Relaxed point defects in Ge2BSb (I-42d)

Each is one defect in a periodic cell, named by the atoms that it adds and removes. Nearby atoms may have rearranged, and its site needn't be the most stable one. Unless it was free, the lattice is the bulk crystal's, which may come from another functional.

One interstitial Sb atom (B12Ge24Sb13, charge -1), loosely relaxed in r2SCAN:
49
Lattice="2.7442 -8.2327 -5.3376 2.7442 8.2327 -5.3376 8.2327 -2.7442 5.3376" pbc="T T T"
B 5.472 -2.776 -8.038
Ge 3.79 2.121 -7.191
Ge 7.103 -2.052 -6.993
Ge 4.114 -3.61 -6.651
Sb 5.5 -5.494 -5.373
B 8.318 -2.852 -5.417
B 13.673 -2.758 -5.289
Sb 10.968 -0.015 -5.303
Sb 5.497 5.45 -5.277
B 2.7 2.717 -5.179
Sb 6.535 -0.649 -4.988
Sb 4.326 0.862 -5.041
Ge 3.651 -6.867 -4.003
Ge 12.818 -4.172 -4.006
Ge 7.291 -4.094 -4.027
Ge 9.16 -1.454 -4.003
Ge 3.322 -1.328 -3.99
Ge 7.694 1.401 -3.959
Ge 3.671 4.062 -3.915
Sb 5.541 -8.248 -2.765
Sb 5.43 -2.605 -2.787
Sb 5.561 2.58 -2.755
B 8.195 -5.464 -2.709
B 2.822 -5.429 -2.733
Sb 10.976 -2.836 -2.742
B 8.408 -0.041 -2.605
Sb 10.988 2.71 -2.628
B 2.568 -0.018 -2.547
Ge 6.886 -6.399 -1.357
Ge 9.544 -4.575 -1.353
Ge 6.898 -0.869 -1.369
Ge 6.913 4.492 -1.372
Ge 4.154 -4.555 -1.332
Ge 9.715 0.825 -1.252
Ge 4.084 0.867 -1.336
Ge 1.304 -0.965 -1.21
B 10.898 -5.474 -0.055
B 5.588 -5.434 -0.034
Sb 8.227 -2.711 -0.003
B 5.512 -0.001 -0.034
Sb 8.26 2.706 -0.05
Ge 10.098 -6.823 1.289
Ge 6.444 -4.09 1.34
Ge 4.659 -1.38 1.293
Ge 6.363 1.423 1.304
Ge 9.907 -1.335 1.505
B 5.512 -2.747 2.653
Sb 8.107 0.086 2.753
Ge 6.824 -1.856 4.049

One interstitial Sb atom (B12Ge24Sb13, charge -3), loosely relaxed in r2SCAN:
49
Lattice="2.7442 -8.2327 -5.3376 2.7442 8.2327 -5.3376 8.2327 -2.7442 5.3376" pbc="T T T"
B 5.382 2.817 -7.994
B 5.644 -2.799 -7.923
Sb 8.191 0.004 -7.949
Ge 3.65 2.281 -6.831
Ge 4.168 -3.637 -6.696
Ge 6.812 -1.797 -6.53
Sb 5.292 0.097 -5.563
B 8.18 -2.825 -5.388
B 2.842 -2.705 -5.408
Sb 5.419 -5.542 -5.283
Sb 10.984 -0.025 -5.286
B 8.148 2.768 -5.322
Sb 5.516 5.413 -5.263
B 2.748 8.167 -5.347
B 3.059 2.64 -4.869
Sb 10.482 -4.918 -4.688
Ge 13.115 -4.479 -4.208
Ge 7.189 1.304 -4.167
Ge 7.296 -4.154 -3.958
Ge 9.085 -1.542 -4.034
Ge 3.744 -1.372 -3.998
Ge 3.519 -6.907 -3.912
Ge 8.964 -6.871 -3.842
Ge 1.975 1.257 -3.801
Ge 3.979 4 -3.638
B 8.113 -0.05 -2.969
Sb 5.54 -2.708 -2.613
Sb 11.061 -2.708 -2.629
B 2.836 -0.131 -2.564
B 8.119 -5.467 -2.546
Ge 9.935 0.771 -2.464
Sb 5.73 2.569 -2.428
Ge 4.092 -4.583 -1.354
Ge 6.853 4.642 -1.355
Ge 9.612 -4.55 -1.299
Ge 1.417 -0.96 -1.289
Ge 6.965 -0.765 -1.314
Ge 6.797 -6.38 -1.234
Ge 4.127 0.827 -1.216
Sb 8.298 -2.659 -0.014
Sb 9.664 1.406 -0.025
B 5.512 -0.009 0.054
Ge 10.204 -6.811 1.216
Ge 6.316 -3.992 1.254
Ge 4.574 -1.354 1.384
Sb 8.352 -5.232 2.312
Sb 8.268 0.007 2.607
B 5.496 -2.708 2.682
Ge 6.897 -1.833 4.021

One interstitial Sb atom (B12Ge24Sb13, charge -2, atomic moments summing to 0.5 μB), loosely relaxed in r2SCAN:
49
Lattice="2.7442 -8.2327 -5.3376 2.7442 8.2327 -5.3376 8.2327 -2.7442 5.3376" pbc="T T T"
Sb 8.184 -0.006 -7.953
B 5.394 2.823 -8
B 5.645 -2.804 -7.93
Ge 3.694 2.25 -6.816
Ge 4.178 -3.635 -6.686
Ge 6.802 -1.793 -6.542
Sb 5.308 0.113 -5.55
B 8.161 -2.822 -5.394
B 2.83 -2.695 -5.403
B 2.756 8.173 -5.356
Sb 5.418 -5.537 -5.263
Sb 10.983 -0.027 -5.268
B 8.167 2.771 -5.331
Sb 5.513 5.426 -5.26
B 3.065 2.636 -4.87
Sb 10.505 -4.866 -4.691
Ge 7.202 1.324 -4.158
Ge 7.294 -4.153 -3.957
Ge 9.054 -1.537 -4.043
Ge 3.74 -1.36 -4.007
Ge 3.524 -6.91 -3.912
Ge 9.002 -6.868 -3.857
Ge 1.96 1.27 -3.806
Ge 3.988 3.992 -3.638
B 8.097 -0.054 -2.952
Sb 10.991 -2.732 -2.656
B 8.131 -5.488 -2.551
Sb 5.525 -2.71 -2.624
B 2.835 -0.122 -2.57
Ge 9.934 0.714 -2.452
Sb 5.742 2.573 -2.415
Ge 6.845 4.672 -1.363
Ge 4.091 -4.577 -1.348
Ge 9.584 -4.556 -1.289
Ge 1.421 -0.963 -1.298
Ge 6.936 -0.801 -1.33
Ge 6.803 -6.405 -1.24
Ge 4.114 0.852 -1.219
Sb 8.297 -2.654 0
Sb 9.684 1.412 -0.016
B 5.509 0 0.055
Ge 10.408 3.734 1.091
Ge 10.191 -6.803 1.219
Ge 6.333 -3.991 1.254
Ge 4.574 -1.347 1.376
Sb 8.335 -5.274 2.343
Sb 8.275 0.014 2.641
B 5.499 -2.701 2.672
Ge 6.891 -1.831 4.021

Ge in place of one B atom (B11Ge25Sb12, charge +1), relaxed in r2SCAN:
48
Lattice="2.7442 -8.2327 -5.3376 2.7442 8.2327 -5.3376 8.2327 -2.7442 5.3376" pbc="T T T"
B 5.454 -2.812 -7.923
Sb 8.242 -0.001 -7.913
B 5.461 2.848 -7.926
Ge 4.089 -3.706 -6.597
Ge 6.827 -1.842 -6.638
Ge 4.114 1.866 -6.638
Sb 5.533 -5.485 -5.298
B 8.214 -2.727 -5.322
Ge 13.687 -2.726 -5.328
Sb 5.506 0.027 -5.34
Sb 10.938 0.06 -5.289
B 8.207 2.772 -5.327
Sb 5.447 5.481 -5.292
Ge 7.325 -4.083 -3.969
Ge 3.688 -1.365 -4.036
Ge 9.11 -1.354 -3.987
Ge 7.311 1.404 -3.985
Ge 3.603 4.105 -3.963
Ge 3.771 -6.692 -3.788
Ge 12.622 -4.265 -3.811
B 8.213 -5.472 -2.656
B 2.802 0.019 -2.743
B 8.215 0.022 -2.664
Sb 10.904 2.742 -2.694
Sb 5.467 2.768 -2.652
B 8.109 5.516 -2.737
Sb 5.473 -2.724 -2.646
Sb 10.911 -2.701 -2.586
Ge 1.507 -1.03 -1.509
Ge 6.85 -6.356 -1.293
Ge 9.571 -4.581 -1.296
Ge 4.097 -4.518 -1.268
Ge 6.851 -0.9 -1.328
Ge 4.11 0.912 -1.343
Ge 9.579 0.912 -1.312
Ge 6.821 4.612 -1.329
B 10.959 -5.482 0.013
Sb 8.209 -2.74 0.021
B 5.467 0.009 -0.017
B 10.952 0.011 0.007
Sb 8.166 2.734 -0.016
Ge 6.34 -4.078 1.338
Ge 10.054 -1.37 1.323
Ge 4.505 -1.324 1.295
Ge 6.344 1.388 1.332
Ge 10.051 -6.824 1.361
Sb 8.22 0.043 2.627
Ge 6.649 -1.669 3.844

B in place of one Ge atom (B13Ge23Sb12, charge -1), loosely relaxed in r2SCAN:
48
Lattice="2.7442 -8.2327 -5.3376 2.7442 8.2327 -5.3376 8.2327 -2.7442 5.3376" pbc="T T T"
B 5.48 -2.751 -8.003
Ge 4.132 -3.693 -6.652
Ge 6.864 -1.821 -6.696
Ge 4.166 1.805 -6.737
B 8.21 -2.764 -5.359
B 2.779 2.731 -5.38
B 8.213 2.729 -5.352
Sb 5.468 -0.031 -5.341
Sb 10.947 -0.002 -5.347
B 2.878 -8.048 -5.151
Sb 5.312 -5.621 -5.207
B 3.613 -6.878 -3.993
Ge 7.25 -4.148 -4.045
Ge 12.85 -4.055 -3.971
Ge 3.618 -1.394 -3.986
Ge 9.116 -1.393 -3.998
Ge 7.292 1.373 -3.999
Ge 3.651 4.115 -4.005
B 2.856 -5.705 -2.873
Sb 5.301 -8.132 -2.792
B 8.19 -5.486 -2.686
Sb 5.469 -2.762 -2.659
Sb 10.946 -2.767 -2.652
B 2.725 0.004 -2.669
B 8.218 0.003 -2.677
Sb 5.469 2.745 -2.633
Ge 6.806 -6.438 -1.376
Ge 4.09 -4.66 -1.399
Ge 9.568 -4.603 -1.331
Ge 1.371 -0.857 -1.262
Ge 6.844 -0.907 -1.335
Ge 4.063 0.928 -1.298
Ge 9.609 0.905 -1.34
Ge 6.874 4.574 -1.322
B 10.959 -5.51 -0.019
Sb 2.764 -2.78 -0.022
Sb 8.217 -2.746 0
B 5.468 0.006 -0.009
Sb 8.266 2.751 0.018
Ge 10.093 -6.929 1.309
Ge 10.07 -1.36 1.324
Ge 6.385 1.379 1.336
Ge 6.377 -4.123 1.351
Ge 4.535 -1.33 1.363
Sb 8.263 -5.493 2.69
B 5.498 -2.72 2.694
Sb 8.214 0.008 2.675
Ge 6.906 -1.83 4.075

B in place of one Sb atom (B13Ge24Sb11, charge -2), loosely relaxed in r2SCAN:
48
Lattice="2.7442 -8.2327 -5.3376 2.7442 8.2327 -5.3376 8.2327 -2.7442 5.3376" pbc="T T T"
B 5.488 -2.663 -7.968
Sb 8.193 -0.038 -7.972
B 5.485 2.679 -7.965
Ge 4.13 -3.633 -6.674
Ge 6.62 -1.552 -6.434
Ge 4.357 1.568 -6.439
B 8.154 -2.672 -5.354
B 8.168 2.639 -5.356
B 2.797 2.692 -5.365
Sb 5.512 -5.472 -5.326
B 2.832 -2.677 -5.315
B 5.489 0.003 -5.337
Sb 5.477 5.456 -5.331
Ge 3.945 -1.129 -4.23
Ge 7.03 1.131 -4.248
Ge 3.673 -6.867 -4.003
Ge 7.332 -4.075 -3.979
Ge 12.806 -4.098 -4.014
Ge 9.145 -1.379 -3.98
Ge 3.618 4.132 -3.957
B 8.248 -5.481 -2.67
Sb 5.474 -2.718 -2.712
B 2.825 0.007 -2.746
B 8.157 0.005 -2.744
Sb 5.49 2.73 -2.725
Sb 10.983 2.72 -2.683
B 8.21 5.473 -2.687
Sb 11.023 -2.725 -2.631
Ge 6.859 -6.423 -1.356
Ge 4.125 -4.597 -1.357
Ge 1.436 -0.921 -1.397
Ge 4.127 0.934 -1.35
Ge 9.601 0.86 -1.384
Ge 6.786 4.6 -1.36
Ge 9.637 -4.579 -1.324
Ge 6.867 -0.942 -1.34
Sb 8.269 -8.222 0.024
Sb 8.216 -2.782 0.046
B 0.039 -0.009 -0.044
B 5.49 -0.002 -0.019
Sb 8.228 2.751 -0.032
Ge 6.329 -4.205 1.34
Ge 4.557 -1.367 1.329
Ge 10.075 -1.363 1.336
Ge 6.4 1.375 1.329
Ge 10.14 -6.838 1.371
Sb 8.218 0.004 2.673
Ge 6.854 -1.852 3.996

Sb in place of one B atom (B11Ge24Sb13, charge +2), relaxed in r2SCAN:
48
Lattice="2.7442 -8.2327 -5.3376 2.7442 8.2327 -5.3376 8.2327 -2.7442 5.3376" pbc="T T T"
B 5.458 -2.843 -7.892
Sb 8.278 -0.021 -7.869
B 5.458 2.88 -7.895
Ge 4.083 -3.729 -6.571
Ge 6.82 -1.846 -6.624
Ge 4.124 1.874 -6.625
Sb 5.566 -5.48 -5.303
B 8.214 -2.724 -5.318
Sb 13.683 -2.728 -5.327
Sb 5.521 0.037 -5.343
Sb 10.931 0.082 -5.274
B 8.207 2.774 -5.325
Sb 5.439 5.464 -5.276
Ge 3.716 -1.367 -4.058
Ge 7.336 -4.075 -3.96
Ge 9.104 -1.349 -3.989
Ge 7.317 1.408 -3.982
Ge 3.592 4.093 -3.953
Ge 3.879 -6.612 -3.677
Ge 12.509 -4.354 -3.705
B 2.834 0.027 -2.774
B 8.07 5.505 -2.768
B 8.216 -5.472 -2.656
B 8.218 0.024 -2.664
Sb 10.879 2.711 -2.728
Sb 5.469 2.768 -2.656
Sb 5.479 -2.721 -2.647
Sb 10.881 -2.681 -2.549
Ge 1.587 -1.134 -1.621
Ge 4.119 0.906 -1.354
Ge 6.859 -6.338 -1.282
Ge 9.562 -4.589 -1.282
Ge 6.855 -0.9 -1.333
Ge 9.578 0.9 -1.306
Ge 6.805 4.624 -1.334
Ge 4.107 -4.499 -1.249
B 10.96 -5.481 0.016
Sb 8.202 -2.744 0.022
B 5.469 0.007 -0.029
B 10.953 0.009 0.009
Sb 8.137 2.722 -0.042
Ge 6.332 -4.072 1.327
Ge 10.058 -1.383 1.306
Ge 4.49 -1.317 1.266
Ge 6.327 1.392 1.32
Ge 10.067 -6.825 1.36
Sb 8.239 0.066 2.586
Ge 6.562 -1.565 3.731
